Relaxed structures: amorphous Bi65Ti35 oxide

A learned potential made each cell by melting and quenching, and DFT then relaxed it at 0 K.

A cell of the glass, with its volume free (Bi24O62Ti13), relaxed in r2SCAN+rVV10:
99
Lattice="11.4966 0 0 0 11.4966 0 0 0 11.4966" pbc="T T T"
O 6.527 8.641 0.324
O 7.222 5.712 0.494
Bi 2.644 1.151 0.652
O 10.319 4.931 0.664
Bi 10.608 0.534 0.825
Bi 5.945 3.419 0.875
O 1.485 4.546 0.872
O 8.961 7.646 1.139
O 4.938 10.607 1.227
O 0.892 1.952 1.637
O 9.772 2.697 1.634
O 6.467 1.309 1.744
Ti 11.467 3.667 1.715
O 11.398 9.87 1.784
O 3.878 2.339 2.041
O 4.19 8.07 2.004
Ti 5.794 9.017 1.966
Bi 1.858 8.659 2.195
Bi 8.134 5.894 2.49
O 7.189 3.729 2.633
O 6.527 7.403 2.818
O 4.753 4.982 2.943
Bi 8.15 1.899 3.093
Bi 4.945 0.351 3.158
Bi 2.882 3.928 3.15
Bi 10.109 9.16 3.337
O 2.665 10.261 3.281
O 0.084 4.105 3.394
Ti 4.361 6.735 3.368
O 2.585 6.498 3.515
O 6.29 10.046 3.453
O 0.494 8.41 4.044
O 6.44 1.464 4.49
O 9.665 6.706 4.556
Bi 0.374 6.167 4.688
O 10.374 10.73 4.728
O 7.236 5.895 4.826
O 8.405 3.501 5.03
O 4.833 7.418 4.987
Bi 6.819 8.06 5.015
O 3.512 3.032 5.062
Bi 1.598 10.465 5.179
Bi 6.231 3.626 5.319
Bi 10.367 2.447 5.679
Ti 8.815 5.545 5.801
O 3.448 0.225 5.88
O 10.473 4.655 6.033
O 8.892 0.71 6.192
Ti 2.9 1.892 6.346
O 2.642 8.943 6.302
O 1.106 1.758 6.408
Bi 6.881 0.255 6.459
Ti 10.032 10.455 6.614
O 0.993 6.246 6.74
O 11.417 9.304 6.717
O 6.235 2.173 7.003
O 7.25 4.7 7.192
O 6.471 7.828 7.231
O 8.614 9.503 7.227
O 9.035 6.696 7.256
Bi 4.092 9.87 7.732
O 10.212 2.753 7.778
Bi 1.347 8.013 7.819
O 3.501 2.349 8.046
Bi 5.501 5.828 8.13
Bi 10.797 5.149 8.34
Ti 7.995 7.869 8.272
O 10.328 11.301 8.303
O 3.759 7.908 8.608
O 7.362 0.208 8.739
Bi 7.607 2.94 8.661
O 2.198 10.422 8.673
Bi 0.283 1.703 8.891
O 0.846 3.804 9.095
O 5.744 3.894 9.341
Ti 8.821 10.71 9.284
O 6.75 6.837 9.508
Ti 4.084 2.962 9.619
O 9.164 4.334 9.652
O 8.075 9.055 9.711
O 3.503 4.826 9.943
O 4.872 10.066 9.913
O 11.38 8.971 10.013
O 0.863 6.159 10.054
O 9.356 6.926 10.075
Ti 1.288 10.035 10.217
Ti 1.796 4.598 10.525
O 4.885 1.638 10.695
O 10.569 2.207 10.726
O 2.459 2.635 10.662
Bi 4.327 8.18 10.701
O 9.042 11.273 10.947
O 0.766 0.124 10.971
Bi 6.204 11.41 11.058
O 7.675 2.763 11.231
Ti 7.83 7.284 11.203
Ti 9.354 3.535 11.263
O 2.429 9.158 11.327
Bi 10.972 7.213 11.4

A cell of the glass, with its volume free (Bi24O62Ti13), relaxed in r2SCAN+rVV10:
99
Lattice="11.3109 0 0 0 11.3109 0 0 0 11.3109" pbc="T T T"
O 3.75 0.107 0.375
O 8.475 10.87 0.428
Bi 6.361 3.474 0.453
Bi 3.772 6.184 0.563
Ti 2.286 1.189 0.739
Ti 9.132 9.13 0.663
O 1.704 5.776 0.823
Ti 9.543 5.944 0.844
O 6.589 1.467 1.164
O 3.719 8.956 1.346
O 2.868 2.729 1.433
O 11.016 7.155 1.469
O 9.609 1.976 1.559
O 8.615 7.446 1.556
O 6.207 10.119 1.598
O 10.77 4.614 1.747
O 8.289 4.751 1.797
Bi 6.449 7.961 1.788
O 1.19 0.35 1.905
O 5.068 4.095 2.057
Bi 0.895 9.481 2.231
O 10.065 9.808 2.183
Ti 9.472 3.489 2.491
Ti 0.809 5.999 2.515
Bi 8.035 0.457 2.618
Bi 4.425 10.552 2.641
Ti 3.406 3.409 3.097
O 2.283 4.781 3.325
O 1.739 7.397 3.32
O 7.722 2.701 3.457
O 7.454 8.597 3.579
O 4.85 8.755 3.795
Bi 0.466 1.349 3.89
Bi 6.504 4.459 3.977
O 2.635 2.016 4.05
O 10.784 6.091 4.137
O 6.331 11.005 4.197
O 10.132 3.47 4.284
O 1.124 10.613 4.296
O 9.456 0.83 4.484
Bi 9.476 8.368 4.507
O 4.752 3.448 4.603
Bi 3.493 7.055 4.622
Ti 6.34 9.298 5.005
Ti 8.725 2.265 5.316
Ti 9.771 5.114 5.326
O 8.072 4.206 5.566
O 8.653 6.664 5.609
Bi 5.126 0.969 5.762
O 5.805 7.482 5.959
O 2.582 8.46 6.031
O 0.556 1.517 6.132
O 7.161 1.697 6.105
O 7.928 9.079 6.057
O 10.734 9.289 6.202
Bi 2.433 3.129 6.294
O 5.116 10.115 6.305
O 2.849 5.736 6.377
Bi 1.327 10.355 6.406
O 3.094 1.111 6.911
O 10.691 5.056 6.89
Bi 0.966 6.783 6.914
O 9.444 2.422 7.042
Ti 7.341 7.268 6.95
Ti 11.066 1.989 7.8
O 4.104 3.458 7.798
Bi 4.479 8.814 7.844
O 5.603 0.946 7.947
O 6.96 5.89 8.13
O 1.31 3.053 8.212
Bi 9.811 9.382 8.214
Bi 7.17 2.387 8.257
O 9.012 7.332 8.324
O 0.517 8.506 8.432
O 6.586 8.457 8.406
O 10.996 0.331 8.524
Bi 3.98 5.489 8.468
Bi 9.248 5.158 8.808
O 1.694 5.903 8.809
Bi 3.778 1.512 8.985
O 3.922 10.308 9.297
O 10.372 2.905 9.545
O 8.171 0.996 9.555
Ti 7.048 7.187 9.827
O 5.658 2.26 10.117
Bi 1.123 4.043 10.268
O 3.554 4.607 10.416
Bi 0.805 7.565 10.423
O 3.172 7.774 10.377
O 10.659 5.66 10.453
O 5.56 6.551 10.459
Bi 10.233 1.01 10.62
O 10.165 8.942 10.581
O 1.263 1.685 10.681
O 8.209 5.913 10.694
Bi 6.542 0.006 10.793
Ti 3.214 9.6 10.968
O 7.344 8.599 11.068
O 1.457 9.771 11.206

A cell of the glass, with its volume free (Bi24O62Ti13), relaxed in r2SCAN+rVV10:
99
Lattice="11.474 0 0 0 11.474 0 0 0 11.474" pbc="T T T"
O 3.196 8.272 0.047
Ti 3.685 4.279 0.228
O 4.737 5.977 0.441
O 7.756 0.023 0.515
O 3.335 2.474 0.609
O 7.938 3.443 0.63
Ti 6.584 4.626 0.717
Bi 1.515 1.074 0.794
O 7.083 8.528 0.862
Bi 11.43 8.635 1.009
O 9.824 7.034 1.058
O 3.395 11.212 1.202
O 2.607 4.921 1.603
O 9.709 9.658 1.847
Bi 9.62 4.992 1.857
O 7.63 5.702 2.018
O 5.385 4.121 2.114
O 11.038 0.687 2.33
Bi 3.139 6.903 2.274
Bi 8.832 0.126 2.47
Bi 8.328 8.024 2.513
O 1.002 7.022 2.581
Ti 3.698 10.831 2.987
O 0.835 3.264 3.083
O 5.448 10.83 3.133
Bi 3.202 3.439 3.323
O 3.029 9.223 3.639
Ti 11.271 1.933 3.657
O 9.548 2.472 3.845
O 9.914 5.857 3.819
O 3.021 0.746 3.92
O 8.058 10.09 3.861
Bi 6.064 5.376 3.989
O 3.196 5.6 4.115
Bi 0.571 5.771 4.336
O 6.725 1.756 4.739
O 4.936 3.771 4.911
O 7.738 4.352 4.885
O 0.553 1.108 5.134
Bi 6.414 10.817 5.072
Ti 8.355 2.397 5.406
O 8.038 7.141 5.399
O 5.439 8.789 5.409
O 2.553 2.92 5.606
O 0.692 7.614 5.562
Ti 2.41 1.143 5.732
Bi 3.212 8.599 5.679
Ti 8.861 5.526 5.822
Bi 9.838 9.339 5.813
O 8.999 0.729 5.934
O 5.483 6.124 6.085
Ti 5.526 2.477 6.169
O 10.683 5.605 6.417
O 2.967 10.517 6.374
O 4.437 1.063 6.472
O 9.576 3.388 6.538
Bi 3.679 5.048 6.564
O 7.942 9.684 6.705
Bi 6.608 7.77 6.913
Bi 10.801 1.246 7.148
O 7.151 2.491 7.078
O 11.039 10.543 7.054
Ti 0.249 7.051 7.286
O 1.909 0.933 7.558
O 4.862 3.58 7.596
O 8.276 5.528 7.575
O 10.041 8.047 7.565
O 1.653 5.87 7.701
O 5.382 10.341 7.943
Ti 3.911 11.237 8.01
Ti 10.284 4.4 8.084
Bi 7.613 11.373 8.218
O 0.213 3.394 8.311
O 1.235 8.336 8.268
Bi 6.907 3.952 8.83
O 4.149 6.615 8.849
Bi 2.256 2.65 8.924
O 9.585 0.554 9.016
O 10.835 6.027 9.036
Bi 0.582 10.21 9.094
O 2.925 10.159 9.3
O 4.141 1.145 9.402
O 9.122 3.623 9.371
Bi 9.304 7.448 9.54
Bi 2.144 6.644 9.644
O 7.765 9.712 9.691
O 7.131 1.733 9.846
O 1.042 1.555 10.278
O 2.613 4.563 10.308
Bi 5.493 7.258 10.446
O 10.822 8.726 10.382
O 7.036 5.739 10.579
Bi 9.105 1.913 10.692
O 5.395 3.626 10.897
O 5.204 10.322 10.996
Ti 3.25 9.989 11.123
Bi 5.285 1.447 11.206
Ti 6.972 10.008 11.297
O 1.359 10.423 11.451

A cell of the glass, with its volume free (Bi24O62Ti13), relaxed in r2SCAN+rVV10:
99
Lattice="11.3545 0 0 0 11.3545 0 0 0 11.3545" pbc="T T T"
O 1.551 0.419 0.075
O 5.353 7.419 0.119
O 8.303 8.042 0.364
O 6.461 10.216 0.4
Bi 2.725 2.19 0.599
O 1.402 5.818 0.559
Bi 10.944 4.192 0.666
Ti 4.733 10.785 0.653
Bi 7.427 2.949 0.783
O 6.955 5.193 0.758
Bi 4.841 5.365 0.784
O 8.681 0.974 0.954
O 9.839 5.966 1.049
O 1.204 9.275 1.171
Bi 2.463 7.537 1.612
Bi 10.069 8.005 1.693
Bi 6.499 8.433 1.731
O 4.339 9.432 1.913
O 3.265 0.419 1.97
O 4.422 3.397 2.006
Ti 1.539 10.981 2.002
O 9.094 3.562 2.104
O 0.085 0.706 2.238
Ti 7.728 0.132 2.355
O 5.894 0.291 2.425
O 8.306 9.828 2.636
O 0.499 3.731 2.97
O 0.997 6.74 3.107
O 5.246 5.834 3.185
Bi 8.257 5.136 3.35
Ti 4.71 3.981 3.644
O 9.379 7.472 3.647
O 1.9 10.189 3.591
O 6.664 3.674 3.71
O 8.152 1.162 3.795
Bi 10.594 2.043 3.779
Bi 4.451 10.729 3.785
Ti 1.267 5.1 3.871
O 5.791 8.87 4.128
O 3.002 4.721 4.276
Bi 0.568 8.859 4.738
O 4.746 2.497 4.842
O 9.291 4.088 4.942
O 10.211 10.459 4.961
Bi 5.014 7.166 5.056
Bi 8.611 9.003 5.156
O 0.69 1.52 5.335
Bi 6.874 2.153 5.255
O 6.159 0.054 5.38
O 0.55 5.316 5.534
O 2.635 8.173 5.482
O 6.876 6.454 6.022
O 1.236 10.221 6.325
Bi 2.744 1.884 6.377
O 10.23 8.153 6.461
Bi 9.96 5.189 6.655
O 3.779 11.194 6.657
Bi 11.006 0.19 6.844
O 4.865 8.89 6.845
Ti 2.952 9.505 6.753
Bi 2.241 5.962 6.906
Ti 5.768 10.511 6.908
O 7.498 9.88 7.227
O 4.818 4.943 7.522
O 2.093 3.861 7.563
Ti 6.529 5.567 7.606
O 10.665 3.408 7.656
O 7.919 4.401 7.857
O 1.309 1.342 8.013
O 0.549 6.638 8.023
O 4.312 2.343 8.192
Ti 10.704 8.199 8.309
O 2.573 8.781 8.337
O 11.131 9.933 8.573
O 5.794 11.286 8.636
Ti 0.775 2.959 8.828
Bi 8.804 2.526 8.883
Ti 3.733 4.073 8.941
O 9.037 7.972 8.966
O 6.565 6.62 9.077
O 2.903 5.841 9.164
Bi 7.642 9.681 9.4
O 8.881 0.019 9.527
Ti 5.289 1.48 9.453
Bi 4.438 7.949 9.58
O 6.835 2.231 9.877
O 0.167 4.756 9.873
O 10.862 1.992 10.012
O 2.32 3.103 9.954
Ti 1.19 6.305 10.072
O 0.101 7.814 10.191
Bi 1.633 9.697 10.188
O 4.813 4.038 10.351
Bi 8.324 6.218 10.484
O 3.972 9.977 10.559
O 8.905 3.678 10.726
O 2.613 7.74 10.767
Bi 10.36 0.231 11.107
O 4.485 1.22 11.118

A cell of the glass, with its volume free (Bi24O62Ti13), relaxed in r2SCAN+rVV10:
99
Lattice="11.395 0 0 0 11.395 0 0 0 11.395" pbc="T T T"
O 10.595 5.747 0.314
O 5.733 3.852 0.425
O 7.646 5.905 0.462
O 5.86 10.419 0.593
O 3.658 6.078 0.719
Ti 5.771 5.868 0.807
O 9.86 1.942 0.95
O 0.717 11.014 1.319
Bi 2.128 4.747 1.409
O 5.715 7.633 1.364
O 9.471 10.485 1.361
O 9.76 7.902 1.472
Bi 4.321 0.017 1.716
Ti 10.929 9.436 1.736
Bi 3.464 8.002 1.842
Bi 7.179 9.145 1.969
Bi 0.413 1.577 2.059
O 3.471 3.311 2.144
O 1.226 8.288 2.08
O 5.687 1.472 2.205
Ti 5.326 3.29 2.19
Bi 9.299 5.971 2.153
O 7.594 3.225 2.29
Bi 8.288 1.044 2.621
O 5.658 5.214 2.555
O 2.399 6.005 3.165
O 5.589 10.034 3.236
O 7.79 7.408 3.532
O 10.317 0.988 3.562
O 10.915 9.42 3.673
O 10.88 6.147 3.801
O 8.171 10.426 4.033
O 1.435 1.305 4.119
Bi 1.073 7.571 4.182
O 5.236 3.327 4.289
O 4.069 0.564 4.424
Bi 7.52 3.74 4.539
Bi 4.323 5.657 4.507
O 9.859 3.66 4.554
O 7.699 1.667 4.735
Ti 9.683 10.032 4.869
Bi 2.502 10.546 5.059
Bi 6.048 11.045 5.11
O 3.562 7.653 5.169
Bi 3.494 2.45 5.285
Ti 7.641 7.417 5.285
Bi 11.209 1.908 5.386
Ti 10.637 5.106 5.367
O 0.855 4.066 5.465
O 8.827 5.946 5.724
O 5.993 6.582 5.673
O 9.166 8.597 5.86
O 6.629 8.964 5.981
O 4.274 10.031 6.199
O 10.252 11.138 6.313
O 0.463 6.411 6.367
Ti 4.877 8.238 6.353
O 3.414 4.746 6.465
O 1.075 9.065 6.54
O 1.638 0.285 6.628
O 7.494 3.831 6.906
Ti 1.692 4.888 7.022
O 4.563 2.115 7.14
O 10.209 4.488 7.351
Ti 0.292 10.575 7.433
Ti 8.543 5.183 7.493
Bi 8.31 1.748 7.869
Ti 0.675 7.681 7.883
O 7.732 6.861 8.018
O 1.256 3.477 8.141
O 4.695 7.94 8.085
Bi 8.528 9.058 8.09
Bi 5.255 3.85 8.164
O 10.642 9.048 8.209
O 1.934 6.233 8.291
O 8.259 11.203 8.918
O 1.882 8.643 9.014
O 0.381 11.339 9.066
O 6.645 2.344 9.175
O 10.979 6.77 9.265
O 8.336 4.87 9.417
Bi 2.575 2.083 9.514
O 9.67 2.298 9.452
O 3.73 3.798 9.63
Bi 11.073 4.041 9.641
Bi 3.512 7.121 9.646
Ti 7.534 6.444 9.914
Bi 5.949 0.207 10.134
O 5.762 6.28 10.204
O 8.642 7.968 10.26
Bi 1.686 10.147 10.569
Bi 9.691 0.344 10.789
O 1.17 2.901 10.906
Ti 10.38 7.4 10.851
O 4.119 0.967 11.044
O 11.379 8.956 11.183
O 7.586 1.034 11.32
O 3.317 8.77 11.28
Bi 7.836 3.239 11.367

A cell of the glass, with its volume free (Bi24O62Ti13), relaxed in r2SCAN+rVV10:
99
Lattice="11.2351 0 0 0 11.2351 0 0 0 11.2351" pbc="T T T"
Bi 2.112 4.61 0.062
O 9.736 9.539 0.292
O 9.669 4.83 0.434
Bi 7.853 6.373 0.372
O 8.043 0.514 0.602
O 4.515 2.896 0.699
O 3.883 5.605 0.895
Bi 4.717 7.705 1.047
O 4.533 10.374 1.067
O 6.837 4.652 1.18
Bi 5.803 0.923 1.301
O 7.124 8.667 1.313
O 0.809 2.999 1.424
Ti 4.892 4.246 1.798
O 0.473 8.261 1.849
O 10.618 0.301 1.886
O 1.184 5.675 1.851
O 8.978 2.637 1.988
Bi 2.465 1.658 2.106
Ti 8.936 0.85 2.289
Bi 10.506 4.231 2.302
O 2.059 10.685 2.259
O 3.088 8.18 2.61
O 8.527 6 2.763
O 5.648 5.93 2.858
Ti 1.656 7.124 2.904
O 6.203 3.14 2.996
Ti 7.22 9.216 3.004
O 7.268 11.09 2.967
O 3.55 3.655 3.078
Ti 3.677 10.072 3.087
O 4.462 0.636 3.207
Bi 0.115 9.959 3.28
Ti 7.273 4.679 3.367
O 5.339 9.088 3.437
O 9.146 9.068 3.379
O 9.364 0.784 4.158
O 2.04 1.617 4.24
O 2.674 6.165 4.363
O 0.685 7.672 4.433
O 8.694 3.992 4.501
Bi 9.271 7.23 4.534
O 7.221 7.915 4.567
Bi 5.024 2.261 4.747
Bi 2.132 4.082 4.693
Bi 5.234 6.894 4.679
O 2.933 10.054 4.753
O 6.458 5.067 5.077
Bi 10.865 1.831 5.433
O 0.458 11.007 5.549
Bi 7.902 11.136 5.586
Ti 2.449 0.34 5.775
O 6.931 1.862 5.856
Ti 1.797 7.019 6.011
O 3.705 3.974 6.111
O 4.273 0.589 6.231
Bi 7.918 4.012 6.458
O 9.197 8.964 6.478
O 1.693 2.021 6.69
O 3.362 7.557 6.664
O 9.505 0.726 6.816
O 1.451 5.32 6.806
O 8.771 6.14 6.887
Bi 4.968 9.454 6.868
O 10.007 3.209 7.197
O 0.756 7.997 7.204
Bi 11.068 9.958 7.449
O 2.157 10.913 7.529
O 6.431 7.731 7.578
Ti 8.323 7.762 7.586
O 6.669 10.684 7.625
Ti 2.859 4.084 7.848
Bi 5.768 1.311 8.26
Ti 1.991 1.333 8.468
O 3.544 2.502 8.532
Ti 9.541 1.629 8.56
Bi 10.814 4.694 8.605
Bi 5.871 5.848 8.737
O 0.231 1.025 8.806
O 7.779 2.041 8.784
O 4.177 9.582 8.78
O 1.346 3.58 8.924
O 3.623 5.351 8.902
Bi 2.389 7.794 9.09
O 8.901 7.988 9.25
O 9.427 11.189 9.494
O 10.02 2.972 9.81
O 7.705 5.026 9.759
O 0.64 9.06 9.92
O 5.472 0.309 10.213
O 2.56 0.355 10.163
O 1.164 6.268 10.211
O 5.906 7.01 10.445
Ti 3.913 10.428 10.442
Bi 7.912 9.969 10.502
O 3.256 8.636 10.945
Bi 0.016 11.037 10.859
Bi 8.182 3.226 10.997
Bi 10.798 7.654 11.211
